Relaxed structures: Pnma CaTiO3(001) on F-43m BeTe(110)

1 cell of CaTiO3(001) on 2 of BeTe(110), with [100] along [001]; the film is strained by +4.8% and +3.7% in the plane and −2.6% along its normal. The learned potential PET-MAD placed the film on the substrate, for up to three pairs of terminations. DFT then relaxed up to 6 Å on each side of the interface, with the rest of the substrate held and the rest of the film rigid, and the same atoms of each slab alone.

The interface (20 Be, 14 Ca, 42 O, 20 Te and 14 Ti atoms), relaxed in r2SCAN+rVV10:
110
Lattice="0 5.6448 0 -7.983 0 0 0 0 50.4" pbc="T T F"
Te -7.978 1.301 6.612
Te -3.986 1.301 6.612
Be -5.982 2.413 7.253
Be -1.99 2.413 7.253
Be -7.981 0.013 8.694
Be -3.989 0.013 8.694
Te -5.985 4.237 8.776
Te -1.993 4.237 8.776
Te -7.981 1.399 10.741
Te -3.989 1.399 10.741
Be -5.985 2.812 10.767
Be -1.994 2.812 10.767
Be -3.991 0 12.737
Be 0 0 12.737
Te -5.987 4.234 12.737
Te -1.996 4.234 12.737
Te -3.991 1.411 14.733
Te 0 1.411 14.733
Be -5.987 2.822 14.733
Be -1.996 2.822 14.733
Be -3.991 0 16.729
Be 0 0 16.729
Te -5.987 4.234 16.729
Te -1.996 4.234 16.729
Te -3.991 1.411 18.724
Te 0 1.411 18.724
Be -5.987 2.822 18.724
Be -1.996 2.822 18.724
Te -5.988 4.232 20.713
Te -1.998 4.235 20.699
Be -3.995 5.64 20.722
Be 0 5.638 20.72
Te -3.996 1.411 22.708
Te -0.003 1.409 22.703
Be -5.994 2.817 22.698
Be -2.001 2.826 22.679
Te -5.986 4.158 24.728
Te -1.992 4.166 24.682
Be -7.969 0.097 24.777
Be -4.003 0.095 24.784
O -7.916 0.86 26.141
O -4 0.851 26.152
Ca -1.876 2.047 27.064
Ca -5.812 2.106 27.138
Ti -7.789 5.215 27.488
Ti -3.795 5.192 27.493
O -1.985 5.26 27.544
O -5.973 5.277 27.777
O -3.844 3.316 28.112
O -0.122 3.383 28.134
O -0.116 0.72 28.906
O -3.819 0.69 28.952
O -5.981 2.339 29.569
Ti -7.784 2.471 29.82
Ti -3.847 2.453 29.868
Ca -1.828 5.028 29.855
Ca -5.897 5.621 30.063
O -2.017 2.591 30.162
O -7.682 4.128 30.894
O -4.252 4.104 30.913
O -7.671 1.311 31.428
O -4.27 1.304 31.43
O -2.007 5.43 32.062
Ca -5.87 2.768 32.374
Ti -3.825 5.272 32.438
Ti -7.832 5.279 32.505
Ca -1.873 2.18 32.559
O -6.006 5.194 32.848
O -3.643 3.673 33.536
O -0.312 3.7 33.543
O -3.647 0.847 33.989
O -0.302 0.869 33.974
O -6.012 2.369 34.676
Ca -1.872 5.015 34.99
Ti -7.798 2.471 35.065
Ti -3.806 2.453 35.113
Ca -5.876 5.589 35.163
O -2.015 2.605 35.469
O -7.645 4.138 36.142
O -4.293 4.123 36.155
O -7.64 1.318 36.592
O -4.303 1.303 36.586
O -2.007 5.43 37.282
Ca -5.87 2.768 37.595
Ti -7.832 5.279 37.725
Ti -3.825 5.272 37.659
Ca -1.873 2.18 37.779
O -6.006 5.194 38.069
O -3.643 3.673 38.757
O -0.312 3.7 38.764
O -3.652 0.849 39.229
O -0.297 0.875 39.217
O -5.995 2.362 39.939
Ca -1.907 5.001 40.198
Ti -7.834 2.423 40.295
Ti -3.813 2.411 40.338
Ca -5.859 5.601 40.388
O -1.984 2.619 40.649
O -4.131 4.249 41.223
O -7.715 4.265 41.204
O -7.717 1.509 41.926
O -4.184 1.482 41.913
O -1.95 5.564 42.688
Ti -7.869 5.1 42.8
Ti -3.898 5.088 42.806
Ca -1.888 2.334 42.93
Ca -5.907 2.704 42.992
O -5.934 5.313 43.015
O -3.789 3.646 43.785
O -0.06 3.663 43.781

The strained slab of Pnma CaTiO3(001) alone (14 Ca, 42 O and 14 Ti atoms), relaxed in r2SCAN+rVV10:
70
Lattice="0 5.6448 0 -7.983 0 0 0 0 30.72" pbc="T T F"
O -4.069 1.249 6.662
O -7.779 1.261 6.653
Ca -1.922 2.196 7.495
Ca -5.893 2.595 7.536
O -1.942 5.287 7.473
Ti -7.901 5.481 7.655
Ti -3.904 5.471 7.663
O -5.938 5.027 7.783
O -3.735 3.428 8.508
O -0.181 3.451 8.516
O -3.734 0.686 9.245
O -0.138 0.698 9.23
O -5.973 2.33 9.812
Ca -1.877 4.965 10.03
Ti -7.806 2.523 10.126
Ti -3.85 2.511 10.165
Ca -5.906 5.608 10.265
O -2.002 2.593 10.49
O -7.646 4.126 11.185
O -4.282 4.106 11.2
O -7.648 1.32 11.714
O -4.293 1.294 11.7
O -2.006 5.446 12.332
Ca -5.869 2.784 12.645
Ti -3.824 5.287 12.709
Ca -1.872 2.196 12.829
Ti -7.831 5.295 12.775
O -6.005 5.21 13.118
O -3.642 3.689 13.807
O -0.311 3.716 13.814
O -0.301 0.885 14.245
O -3.646 0.863 14.259
O -6.011 2.385 14.946
Ti -7.798 2.487 15.336
Ca -1.871 5.031 15.26
Ti -3.805 2.469 15.383
Ca -5.875 5.605 15.434
O -2.014 2.621 15.74
O -4.292 4.139 16.426
O -7.644 4.154 16.413
O -7.639 1.333 16.863
O -4.302 1.319 16.857
O -2.006 5.446 17.553
Ca -5.869 2.784 17.865
Ti -3.824 5.287 17.929
Ca -1.872 2.196 18.05
Ti -7.831 5.295 17.996
O -6.005 5.21 18.339
O -3.642 3.689 19.027
O -0.311 3.716 19.034
O -3.651 0.865 19.5
O -0.296 0.89 19.487
O -5.994 2.378 20.21
Ca -1.906 5.017 20.469
Ti -7.833 2.439 20.566
Ti -3.812 2.427 20.609
Ca -5.858 5.617 20.658
O -1.983 2.635 20.92
O -7.714 4.281 21.474
O -4.13 4.265 21.494
O -7.716 1.525 22.197
O -4.183 1.498 22.184
O -1.949 5.58 22.959
Ti -7.868 5.116 23.07
Ti -3.897 5.104 23.076
Ca -1.887 2.35 23.2
Ca -5.906 2.72 23.262
O -5.933 5.329 23.285
O -3.788 3.662 24.056
O -0.059 3.679 24.052
